Relaxed structures from a DFT study of an adlayer of N(CH3)2 on Si-terminated NbSi2(10-12)

They can include metastable forms and reference structures, such as a clean host or a free molecule. Learned potentials proposed many of the starting structures, and made any amorphous part.

A slab (C16H48N8Nb27Si60), relaxed in rev-vdW-DF2 with the first 45 atoms held:
159
Lattice="14.3393 0 0 -4.658 10.7008 0 0 0 25" pbc="T T F"
Si 10.837 1.617 6
Si 6.56 2.243 6.037
Si -0.275 5.184 6
Si 9.787 5.81 6.037
Si 2.952 8.751 6
Si -1.325 9.377 6.037
Si 13.782 0.504 6.487
Si 2.67 4.071 6.487
Si 5.897 7.638 6.487
Nb 8.364 0.541 6.881
Si 4.105 1.081 6.863
Nb 11.592 4.108 6.881
Si 7.332 4.648 6.863
Nb 0.479 7.674 6.881
Si 10.559 8.215 6.863
Nb 0.284 2.986 7.313
Nb 3.511 6.553 7.313
Nb 6.738 10.12 7.313
Nb 1.702 0.082 7.744
Nb 4.929 3.648 7.744
Nb 8.156 7.215 7.744
Si 9.119 3.031 7.763
Si -1.993 6.598 7.763
Si 1.234 10.165 7.763
Si 12.238 1.901 8.138
Si 1.126 5.468 8.138
Si 4.353 9.035 8.138
Si 6.803 2.023 8.588
Si 2.526 2.649 8.626
Si 10.03 5.59 8.588
Si 5.753 6.216 8.626
Si -1.082 9.157 8.588
Si 8.981 9.783 8.626
Si 9.748 0.911 9.076
Si -1.364 4.478 9.076
Si 1.863 8.045 9.076
Nb 4.331 0.947 9.47
Si 0.071 1.487 9.451
Nb 7.558 4.514 9.47
Si 3.298 5.054 9.451
Nb 10.785 8.081 9.47
Si 6.525 8.621 9.451
Nb 10.589 3.393 9.901
Nb -0.523 6.96 9.901
Nb 2.704 10.526 9.901
Nb 12.003 0.503 10.278
Si 5.079 3.458 10.317
Nb 0.9 4.073 10.302
Si 8.299 7.019 10.31
Nb 4.123 7.628 10.288
Si -2.806 10.561 10.299
Si 8.22 2.274 10.719
Si 11.45 5.85 10.7
Si 0.338 9.412 10.702
Si 12.842 3.073 11.17
Si 1.72 6.625 11.189
Si 9.156 9.577 11.187
Si 4.947 10.197 11.176
Si 2.685 2.442 11.293
Si 5.926 6.03 11.318
Si -2.165 8.451 11.717
Si 5.732 1.326 11.773
Si 8.947 4.902 11.757
Nb 0.3 1.382 12.023
Nb 3.537 4.955 12.005
Nb 6.767 8.54 11.996
Si 2.532 8.988 12.14
Si 10.405 1.876 12.157
Si -0.701 5.441 12.191
Nb 3.335 0.174 12.341
Nb 6.569 3.762 12.366
Nb 9.794 7.357 12.357
Si 12.292 0.466 12.853
Nb 8.025 0.772 12.896
Si 1.187 3.998 12.937
Nb 11.225 4.357 12.864
Si 4.407 7.58 12.899
Nb 0.091 7.948 12.863
Si -3.792 9.782 13.118
Si 4.139 2.729 13.24
Si 7.418 6.335 13.262
Si 8.856 3.204 13.538
Si -2.3 6.751 13.52
Si 0.996 10.295 13.489
Si -1.051 2.986 13.845
Si 2.297 6.635 13.906
Si 5.596 10.261 13.909
H 2.753 0.485 14.551
N 10.004 3.848 14.846
H 5.948 4.353 14.789
N -1.304 7.544 14.828
N 6.718 0.182 14.875
N 3.726 2.326 14.911
H 0.702 1.117 15.02
N 7.114 6.089 14.973
H 6.17 2.201 15.143
H 9.526 5.894 15.128
H -2.432 9.328 15.053
H 8.286 9.887 15.095
H 10.548 1.815 15.164
H -0.326 5.711 15.208
H 2.744 8.901 15.188
C 3.411 0.979 15.309
H 4.744 7.353 15.373
H 4.279 0.324 15.486
N -0.645 2.642 15.533
C 6.611 4.857 15.525
H 8.179 7.807 15.503
H 3.855 4.279 15.63
N 2.88 6.37 15.595
N 6.231 10.169 15.567
C 6.522 1.355 15.735
C 10.289 2.709 15.739
C 9.861 5.031 15.705
C -1.909 8.586 15.665
C 2.269 9.71 15.749
H 7.404 4.139 15.812
C -0.709 6.582 15.754
C 0.457 1.772 15.867
C 7.642 10.232 15.918
C 3.854 3.252 16.015
C 7.497 7.08 15.963
H 1.347 2.37 16.125
H 10.842 5.274 16.146
H 12.575 0.574 16.156
H 2.814 0.968 16.238
H 7.483 1.626 16.202
C 4.061 6.996 16.157
H 1.305 9.339 16.15
H 1.347 5.099 16.291
H 0.111 7.079 16.285
H -1.125 9.083 16.261
H 9.401 2.495 16.364
H 11.113 2.949 16.413
H -1.748 4.199 16.416
H 6.003 5.047 16.423
H 6.627 7.633 16.358
H -2.649 8.142 16.36
H 9.106 0.121 16.451
H 5.803 1.143 16.548
H 9.162 4.83 16.539
H -1.452 6.251 16.506
H 4.764 3.087 16.625
H 2.897 9.98 16.605
H 0.217 1.128 16.738
H 2.995 3.141 16.698
C -1.017 3.432 16.685
C 2.111 5.784 16.675
C 5.429 10.441 16.743
H 4.605 6.277 16.797
H 8.023 6.616 16.817
H 3.804 7.854 16.809
H 7.857 9.608 16.805
H -0.136 3.941 17.124
H 2.78 5.206 17.338
H 1.629 6.544 17.324
H 10.571 0.512 17.372
H 5.294 9.542 17.379
H 12.898 2.796 17.49

A slab (C16H48N8Nb27Si60), relaxed in rev-vdW-DF2 with the first 45 atoms held:
159
Lattice="14.3393 0 0 -4.658 10.7008 0 0 0 25" pbc="T T F"
Si 10.837 1.617 6
Si 6.56 2.243 6.037
Si -0.275 5.184 6
Si 9.787 5.81 6.037
Si 2.952 8.751 6
Si -1.325 9.377 6.037
Si 13.782 0.504 6.487
Si 2.67 4.071 6.487
Si 5.897 7.638 6.487
Nb 8.364 0.541 6.881
Si 4.105 1.081 6.863
Nb 11.592 4.108 6.881
Si 7.332 4.648 6.863
Nb 0.479 7.674 6.881
Si 10.559 8.215 6.863
Nb 0.284 2.986 7.313
Nb 3.511 6.553 7.313
Nb 6.738 10.12 7.313
Nb 1.702 0.082 7.744
Nb 4.929 3.648 7.744
Nb 8.156 7.215 7.744
Si 9.119 3.031 7.763
Si -1.993 6.598 7.763
Si 1.234 10.165 7.763
Si 12.238 1.901 8.138
Si 1.126 5.468 8.138
Si 4.353 9.035 8.138
Si 6.803 2.023 8.588
Si 2.526 2.649 8.626
Si 10.03 5.59 8.588
Si 5.753 6.216 8.626
Si -1.082 9.157 8.588
Si 8.981 9.783 8.626
Si 9.748 0.911 9.076
Si -1.364 4.478 9.076
Si 1.863 8.045 9.076
Nb 4.331 0.947 9.47
Si 0.071 1.487 9.451
Nb 7.558 4.514 9.47
Si 3.298 5.054 9.451
Nb 10.785 8.081 9.47
Si 6.525 8.621 9.451
Nb 10.589 3.393 9.901
Nb -0.523 6.96 9.901
Nb 2.704 10.526 9.901
Nb 12.008 0.494 10.29
Si 5.073 3.418 10.304
Nb 0.896 4.068 10.28
Si 8.308 7.023 10.314
Nb 4.124 7.635 10.293
Si -2.811 10.588 10.306
Si 8.228 2.288 10.694
Si 11.445 5.844 10.714
Si 0.34 9.426 10.711
Si 4.952 10.173 11.148
Si 2.721 2.453 11.219
Si 12.836 3.065 11.175
Si 1.729 6.636 11.163
Si 5.913 5.996 11.276
Si 9.151 9.596 11.317
Si 8.962 4.904 11.75
Si 5.715 1.3 11.755
Si -2.176 8.464 11.76
Nb 0.321 1.406 11.994
Nb 3.532 4.95 12.036
Nb 6.763 8.506 12.001
Si 10.451 1.865 12.144
Si -0.707 5.446 12.152
Nb 6.557 3.733 12.348
Si 2.52 9.015 12.299
Nb 3.331 0.215 12.35
Nb 9.782 7.326 12.371
Nb 8.025 0.822 12.816
Si 12.325 0.462 12.912
Si 1.179 4.039 12.856
Nb 11.253 4.339 12.887
Si 4.431 7.512 12.902
Nb 0.1 7.931 12.855
Si 4.129 2.639 13.171
Si 7.322 6.272 13.262
Si -3.701 9.896 13.261
Si 8.885 3.189 13.449
Si -2.267 6.755 13.535
Si 0.887 10.37 13.64
Si 5.522 10.201 13.749
Si 2.191 6.619 13.829
Si -0.857 3.119 13.908
H 5.977 3.982 14.636
N 9.948 3.754 14.845
N -1.114 7.371 14.836
H 9.115 7.921 14.765
N 6.867 5.892 14.935
H 7.949 0.438 14.951
N -4.065 9.662 14.963
H 10.557 1.741 15.119
H 1.844 2.758 15.068
H -0.524 5.347 15.113
H 9.351 5.758 15.129
H -1.708 9.367 15.143
H 3.831 4.77 15.21
N 5.842 0.278 15.274
H 7.084 1.996 15.392
C 6.583 4.548 15.385
H 1.539 0.739 15.486
C 7.11 0.905 15.547
N 2.563 6.411 15.542
C 9.742 8.446 15.518
N 5.81 9.95 15.484
N -0.211 3.022 15.564
H 7.475 3.946 15.625
H 6.973 7.863 15.61
H 7.79 10.651 15.579
C 10.19 2.584 15.712
C 9.747 4.924 15.71
C -0.772 6.233 15.705
C -1.314 8.527 15.715
H 3.892 9.141 15.711
H 3.825 0.424 15.874
C 1.204 3.102 15.895
H 10.518 7.737 15.868
C 3.58 5.492 16
C 7.011 6.846 16.016
C -3.715 10.653 15.96
H 1.472 4.149 16.124
H 10.715 5.226 16.143
C 4.818 0.773 16.178
H 4.779 1.883 16.175
H 9.26 2.283 16.23
H 1.591 8.172 16.183
H -0.348 8.816 16.154
C 6.964 10.366 16.247
H 5.958 4.564 16.296
H 4.493 6.044 16.282
H 0.08 6.485 16.339
C 4.756 9.433 16.323
H 0.048 0.422 16.407
H -1.628 6.002 16.366
H 9.089 8.67 16.376
H 10.924 2.825 16.484
H 12.387 3.74 16.492
H 9.062 4.693 16.548
H -2 8.276 16.546
H 7.438 0.728 16.59
H 7.946 6.713 16.596
C 2.175 7.335 16.591
H 6.182 6.732 16.737
H 1.438 2.488 16.785
C -0.998 3.277 16.756
H -3.118 10.212 16.781
H 11.391 0.531 16.902
H 3.246 4.925 16.892
H 5.097 8.54 16.88
H 7.312 9.555 16.917
H 3.067 7.75 17.091
H 4.423 10.172 17.081
H 5.02 0.442 17.218
H 13.147 2.356 17.342
H -0.469 3.983 17.423
H 1.59 6.834 17.39

A slab (C18H54N9Nb27Si60), relaxed in rev-vdW-DF2 with the first 45 atoms held:
168
Lattice="14.3393 0 0 -4.658 10.7008 0 0 0 25" pbc="T T F"
Si 10.837 1.617 6
Si 6.56 2.243 6.037
Si -0.275 5.184 6
Si 9.787 5.81 6.037
Si 2.952 8.751 6
Si -1.325 9.377 6.037
Si 13.782 0.504 6.487
Si 2.67 4.071 6.487
Si 5.897 7.638 6.487
Nb 8.364 0.541 6.881
Si 4.105 1.081 6.863
Nb 11.592 4.108 6.881
Si 7.332 4.648 6.863
Nb 0.479 7.674 6.881
Si 10.559 8.215 6.863
Nb 0.284 2.986 7.313
Nb 3.511 6.553 7.313
Nb 6.738 10.12 7.313
Nb 1.702 0.082 7.744
Nb 4.929 3.648 7.744
Nb 8.156 7.215 7.744
Si 9.119 3.031 7.763
Si -1.993 6.598 7.763
Si 1.234 10.165 7.763
Si 12.238 1.901 8.138
Si 1.126 5.468 8.138
Si 4.353 9.035 8.138
Si 6.803 2.023 8.588
Si 2.526 2.649 8.626
Si 10.03 5.59 8.588
Si 5.753 6.216 8.626
Si -1.082 9.157 8.588
Si 8.981 9.783 8.626
Si 9.748 0.911 9.076
Si -1.364 4.478 9.076
Si 1.863 8.045 9.076
Nb 4.331 0.947 9.47
Si 0.071 1.487 9.451
Nb 7.558 4.514 9.47
Si 3.298 5.054 9.451
Nb 10.785 8.081 9.47
Si 6.525 8.621 9.451
Nb 10.589 3.393 9.901
Nb -0.523 6.96 9.901
Nb 2.704 10.526 9.901
Nb 12.008 0.494 10.283
Si 5.079 3.455 10.314
Nb 0.897 4.061 10.282
Si 8.304 7.022 10.315
Nb 4.123 7.625 10.281
Si -2.808 10.593 10.316
Si 8.219 2.276 10.701
Si 11.443 5.844 10.697
Si 0.331 9.411 10.697
Si 12.832 3.059 11.162
Si 1.728 6.619 11.163
Si 4.95 10.192 11.159
Si 2.691 2.452 11.3
Si 5.925 6.016 11.287
Si 9.144 9.58 11.286
Si 5.72 1.328 11.766
Si 8.946 4.892 11.762
Si -2.162 8.463 11.752
Nb 0.296 1.4 12.008
Nb 3.538 4.959 11.997
Nb 6.752 8.527 12.005
Si 10.416 1.848 12.14
Si -0.702 5.416 12.131
Si 2.531 8.973 12.121
Nb 3.342 0.189 12.36
Nb 6.574 3.753 12.359
Nb 9.8 7.319 12.357
Nb 0.124 7.898 12.845
Si 12.291 0.441 12.888
Nb 8.004 0.761 12.857
Si 1.183 4.036 12.889
Nb 11.231 4.343 12.863
Si 4.388 7.568 12.883
Si 4.175 2.761 13.242
Si 7.385 6.318 13.241
Si -3.74 9.89 13.233
Si 8.877 3.152 13.488
Si -2.233 6.732 13.475
Si 1.003 10.275 13.464
Si -0.982 3.112 13.87
Si 2.277 6.602 13.911
Si 5.488 10.216 13.865
H 2.776 0.618 14.615
H 9.278 7.645 14.592
H 6.016 4.149 14.661
N 9.991 3.765 14.835
N -1.153 7.438 14.8
N 6.744 0.099 14.86
N 3.854 2.397 14.941
N 7.049 5.965 14.942
N -4.111 9.499 14.92
H 1.502 2.389 15.043
H -1.767 9.433 15.016
H 10.56 1.736 15.113
H 9.357 5.74 15.143
H 4.89 6.839 15.134
H 6.156 2.088 15.163
H -0.465 5.476 15.25
H 8.029 9.886 15.198
C 3.499 1.067 15.347
C 9.952 8.154 15.332
H 3.31 9.115 15.349
C 6.704 4.644 15.391
H 4.34 0.371 15.466
H 10.828 7.507 15.489
H 1.579 8.822 15.518
N -0.428 3.038 15.557
H 7.554 3.963 15.561
N 2.877 6.401 15.6
H 7.239 7.92 15.63
C -1.355 8.632 15.62
N 5.979 10.163 15.578
H 0.421 0.731 15.685
C 6.562 1.258 15.74
C 10.246 2.603 15.702
H 3.959 4.339 15.705
C 9.792 4.92 15.71
C 2.368 9.577 15.66
C -0.851 6.37 15.754
C 0.977 2.892 15.858
H 1.45 3.877 15.989
C 4.212 6.779 15.993
C 7.22 6.904 16.029
H -0.387 8.944 16.044
C 7.357 10.213 15.999
C -4.015 10.421 16.032
C 4.005 3.305 16.059
H 10.76 5.243 16.123
H 7.526 1.57 16.169
H 12.302 0.546 16.282
H 2.963 1.094 16.308
H 9.325 2.353 16.257
H 6.15 4.71 16.337
H -1.759 6.108 16.328
H 9.391 8.167 16.276
H 8.829 0.144 16.41
H 11.013 2.826 16.444
H 12.305 4.008 16.518
H -0.123 6.756 16.472
H 4.234 7.751 16.526
H -2.031 8.423 16.472
H -3.033 10.401 16.536
H 5.882 1.029 16.583
H 4.941 3.135 16.623
H 9.134 4.669 16.564
H 1.228 5.587 16.647
H 8.135 6.714 16.619
H 4.614 6.032 16.703
H 6.387 6.84 16.745
H 2.413 9.827 16.73
C 5.135 10.449 16.721
H 1.127 2.321 16.794
H 3.188 3.156 16.782
C -1.121 3.461 16.756
C 2.129 6.169 16.82
H 9.586 10.159 16.806
H 7.523 9.574 16.89
H 1.853 7.113 17.34
H 4.967 9.549 17.348
H 10.276 0.503 17.371
H 12.969 2.603 17.416
H -0.481 4.14 17.351
H 2.753 5.593 17.53

A slab (C18H54N9Nb27Si60), relaxed in rev-vdW-DF2 with the first 45 atoms held:
168
Lattice="14.3393 0 0 -4.658 10.7008 0 0 0 25" pbc="T T F"
Si 10.837 1.617 6
Si 6.56 2.243 6.037
Si -0.275 5.184 6
Si 9.787 5.81 6.037
Si 2.952 8.751 6
Si -1.325 9.377 6.037
Si 13.782 0.504 6.487
Si 2.67 4.071 6.487
Si 5.897 7.638 6.487
Nb 8.364 0.541 6.881
Si 4.105 1.081 6.863
Nb 11.592 4.108 6.881
Si 7.332 4.648 6.863
Nb 0.479 7.674 6.881
Si 10.559 8.215 6.863
Nb 0.284 2.986 7.313
Nb 3.511 6.553 7.313
Nb 6.738 10.12 7.313
Nb 1.702 0.082 7.744
Nb 4.929 3.648 7.744
Nb 8.156 7.215 7.744
Si 9.119 3.031 7.763
Si -1.993 6.598 7.763
Si 1.234 10.165 7.763
Si 12.238 1.901 8.138
Si 1.126 5.468 8.138
Si 4.353 9.035 8.138
Si 6.803 2.023 8.588
Si 2.526 2.649 8.626
Si 10.03 5.59 8.588
Si 5.753 6.216 8.626
Si -1.082 9.157 8.588
Si 8.981 9.783 8.626
Si 9.748 0.911 9.076
Si -1.364 4.478 9.076
Si 1.863 8.045 9.076
Nb 4.331 0.947 9.47
Si 0.071 1.487 9.451
Nb 7.558 4.514 9.47
Si 3.298 5.054 9.451
Nb 10.785 8.081 9.47
Si 6.525 8.621 9.451
Nb 10.589 3.393 9.901
Nb -0.523 6.96 9.901
Nb 2.704 10.526 9.901
Nb 12.008 0.492 10.284
Si 5.075 3.459 10.314
Nb 0.896 4.059 10.284
Si 8.302 7.026 10.314
Nb 4.123 7.626 10.284
Si -2.81 10.593 10.314
Si 8.218 2.279 10.696
Si 11.445 5.846 10.695
Si 0.333 9.413 10.696
Si 12.837 3.055 11.161
Si 1.725 6.622 11.161
Si 4.952 10.189 11.161
Si 2.694 2.452 11.296
Si 5.921 6.019 11.296
Si 9.148 9.586 11.296
Si 5.721 1.331 11.751
Si 8.949 4.898 11.751
Si -2.164 8.465 11.751
Nb 0.303 1.394 12.008
Nb 3.53 4.961 12.008
Nb 6.758 8.528 12.008
Si 10.414 1.846 12.13
Si -0.699 5.413 12.13
Si 2.529 8.979 12.13
Nb 3.343 0.188 12.356
Nb 6.571 3.755 12.356
Nb 9.798 7.322 12.356
Nb 8.008 0.768 12.848
Nb 11.235 4.335 12.848
Nb 0.123 7.902 12.848
Si 12.294 0.455 12.894
Si 1.182 4.022 12.894
Si 4.409 7.588 12.893
Si 4.167 2.747 13.246
Si 7.394 6.314 13.245
Si -3.719 9.881 13.245
Si 8.877 3.173 13.467
Si -2.235 6.74 13.467
Si 0.992 10.307 13.467
Si -0.945 3.123 13.893
Si 2.282 6.688 13.892
Si 5.509 10.256 13.893
H 2.841 0.552 14.669
H 6.068 4.119 14.669
H 9.294 7.686 14.67
N 6.772 0.176 14.829
N 9.999 3.743 14.829
N -1.114 7.31 14.829
N 3.841 2.385 14.946
N 7.068 5.952 14.946
N -4.045 9.52 14.946
H 6.185 2.164 15.139
H 9.412 5.731 15.139
H -1.701 9.298 15.138
H 1.598 2.756 15.183
H 4.824 6.322 15.182
H 8.051 9.89 15.183
C 3.511 1.063 15.404
H 9.553 1.748 15.386
H 11.272 2.116 15.418
C 6.738 4.63 15.404
H -1.561 5.315 15.388
H 0.159 5.681 15.418
C 9.964 8.197 15.404
H 1.669 8.88 15.383
H 3.388 9.25 15.419
H 4.37 0.399 15.592
H 0.733 0.781 15.633
C 10.281 2.53 15.633
N -0.448 3.04 15.605
H 7.596 3.966 15.591
H 3.96 4.347 15.634
C -0.832 6.097 15.633
N 2.779 6.605 15.605
H 10.823 7.534 15.593
H 7.186 7.914 15.633
C 2.396 9.664 15.632
N 6.006 10.173 15.605
C 6.619 1.342 15.706
C 9.845 4.909 15.706
C -1.267 8.476 15.706
C 0.94 3.067 16.003
C 3.979 3.331 16.032
C 4.166 6.633 16.002
C 7.206 6.898 16.032
C 7.393 10.2 16.003
C -3.906 10.465 16.032
H 7.596 1.662 16.099
H 10.823 5.229 16.1
H -0.29 8.796 16.099
H 12.352 0.522 16.309
H 2.94 1.13 16.341
H 1.24 4.089 16.309
H 6.167 4.697 16.341
H 4.467 7.655 16.308
H 9.393 8.265 16.342
H 8.87 0.114 16.535
H 12.097 3.68 16.535
H 0.985 7.249 16.533
H 5.969 1.115 16.573
H 4.902 3.174 16.621
H 9.196 4.682 16.573
H 8.128 6.741 16.62
H -1.917 8.249 16.573
H -2.984 10.308 16.62
H 10.192 2.758 16.706
H 3.145 3.23 16.744
H -0.92 6.325 16.706
H 6.372 6.797 16.744
H 2.304 9.89 16.705
H 9.599 10.366 16.743
C -1.26 3.284 16.784
C 1.967 6.85 16.783
C 5.194 10.418 16.785
H 1.116 2.406 16.875
H 4.343 5.972 16.874
H 7.57 9.539 16.875
H 10.351 0.453 17.443
H 12.939 2.361 17.386
H -0.761 4.02 17.443
H 1.825 5.928 17.385
H 2.466 7.586 17.442
H 5.053 9.495 17.386

A slab (C18H54N9Nb27Si60), relaxed in rev-vdW-DF2 with the first 45 atoms held:
168
Lattice="14.3393 0 0 -4.658 10.7008 0 0 0 25" pbc="T T F"
Si 10.837 1.617 6
Si 6.56 2.243 6.037
Si -0.275 5.184 6
Si 9.787 5.81 6.037
Si 2.952 8.751 6
Si -1.325 9.377 6.037
Si 13.782 0.504 6.487
Si 2.67 4.071 6.487
Si 5.897 7.638 6.487
Nb 8.364 0.541 6.881
Si 4.105 1.081 6.863
Nb 11.592 4.108 6.881
Si 7.332 4.648 6.863
Nb 0.479 7.674 6.881
Si 10.559 8.215 6.863
Nb 0.284 2.986 7.313
Nb 3.511 6.553 7.313
Nb 6.738 10.12 7.313
Nb 1.702 0.082 7.744
Nb 4.929 3.648 7.744
Nb 8.156 7.215 7.744
Si 9.119 3.031 7.763
Si -1.993 6.598 7.763
Si 1.234 10.165 7.763
Si 12.238 1.901 8.138
Si 1.126 5.468 8.138
Si 4.353 9.035 8.138
Si 6.803 2.023 8.588
Si 2.526 2.649 8.626
Si 10.03 5.59 8.588
Si 5.753 6.216 8.626
Si -1.082 9.157 8.588
Si 8.981 9.783 8.626
Si 9.748 0.911 9.076
Si -1.364 4.478 9.076
Si 1.863 8.045 9.076
Nb 4.331 0.947 9.47
Si 0.071 1.487 9.451
Nb 7.558 4.514 9.47
Si 3.298 5.054 9.451
Nb 10.785 8.081 9.47
Si 6.525 8.621 9.451
Nb 10.589 3.393 9.901
Nb -0.523 6.96 9.901
Nb 2.704 10.526 9.901
Nb 12.005 0.494 10.283
Si 5.077 3.419 10.309
Nb 0.907 4.06 10.29
Si 8.309 7.03 10.316
Nb 4.121 7.642 10.282
Si -2.8 10.592 10.332
Si 8.226 2.284 10.684
Si 11.444 5.843 10.706
Si 0.335 9.432 10.707
Si 1.74 6.63 11.123
Si 4.952 10.186 11.148
Si 12.829 3.057 11.173
Si 5.919 6.01 11.249
Si 2.717 2.427 11.319
Si 9.138 9.573 11.254
Si 8.978 4.919 11.727
Si 5.698 1.278 11.849
Si -2.195 8.454 11.77
Nb 0.287 1.397 12
Nb 3.541 4.956 11.998
Nb 6.754 8.527 11.994
Si -0.696 5.422 12.135
Si 10.461 1.855 12.154
Si 2.576 8.963 12.184
Nb 6.59 3.757 12.323
Nb 3.34 0.164 12.407
Nb 9.792 7.319 12.376
Nb 8.03 0.842 12.807
Nb 0.087 7.929 12.815
Si 12.293 0.415 12.898
Si 1.173 4.002 12.873
Nb 11.254 4.34 12.877
Si 4.446 7.461 12.892
Si 7.331 6.299 13.229
Si -3.841 9.88 13.24
Si 4.293 2.772 13.252
Si 8.912 3.218 13.421
Si -2.225 6.694 13.523
Si 2.038 6.443 13.682
Si 1.102 10.143 13.676
Si 5.41 10.149 13.784
Si -0.917 3.15 13.926
H 2.251 1.104 14.25
H 9.06 7.715 14.54
H 3.743 0.061 14.563
H 6.061 4.056 14.721
H 6.583 2.006 14.849
N 9.957 3.776 14.842
N -1.136 7.389 14.826
H 8.082 0.911 14.856
C 3.171 0.984 14.879
N 3.959 2.178 14.902
N 6.94 5.964 14.921
N 10.002 9.563 14.922
H 10.394 1.713 15.116
H -2.167 9.205 15.055
H 1.691 2.875 15.226
H -0.306 5.473 15.218
H 9.294 5.755 15.156
C 7.051 1.128 15.313
H 3.143 4.371 15.323
C 9.694 8.216 15.32
H 7.829 10.142 15.334
N 1.547 10.66 15.334
C 6.718 4.632 15.417
H 4.45 5.572 15.403
N 2.501 6.346 15.386
H 10.563 7.573 15.528
H 6.85 7.968 15.496
H 2.365 8.435 15.501
N 5.748 10.087 15.532
N -0.362 3.133 15.623
H 7.625 4.03 15.581
C -1.572 8.513 15.648
H 0.376 0.804 15.694
C 10.155 2.601 15.71
C 9.785 4.952 15.706
H 4.005 7.79 15.675
C 3.433 5.323 15.767
C -0.609 6.378 15.752
H 2.805 0.715 15.877
C 6.808 6.975 15.949
C 2.94 7.608 15.932
C -4.196 10.471 16.043
C 1.017 3.087 16.062
H 10.769 5.306 16.051
H -0.704 9.031 16.053
C 7.057 10.271 16.103
C 4.37 2.546 16.247
H 9.069 8.223 16.227
H 3.742 9.96 16.153
H 7.37 1.422 16.327
H 9.234 2.411 16.292
H 4.778 3.549 16.283
H 0.272 6.772 16.28
H 10.953 2.771 16.431
H 6.196 4.685 16.386
H 11.831 0.583 16.542
H 12.237 3.964 16.457
H 1.304 4.062 16.497
H -1.387 6.125 16.496
H 5.83 6.887 16.459
H -2.174 8.16 16.508
H 9.182 4.707 16.602
C 4.743 10.084 16.573
H -3.248 10.337 16.601
H 5.13 1.87 16.66
H 7.59 6.883 16.731
H 1.034 9.138 16.721
C 1.109 10.23 16.657
H 1.172 2.32 16.848
C -1.196 3.441 16.768
H 9.342 10.296 16.779
H 3.5 2.52 16.929
H 3.467 5.22 16.871
H 7.241 9.546 16.922
H 2.855 7.62 17.038
H 0.141 10.652 16.983
H 9.433 0.32 17.168
H 12.869 2.533 17.346
H 4.922 9.252 17.284
H 1.862 10.537 17.404
H -0.654 4.11 17.461
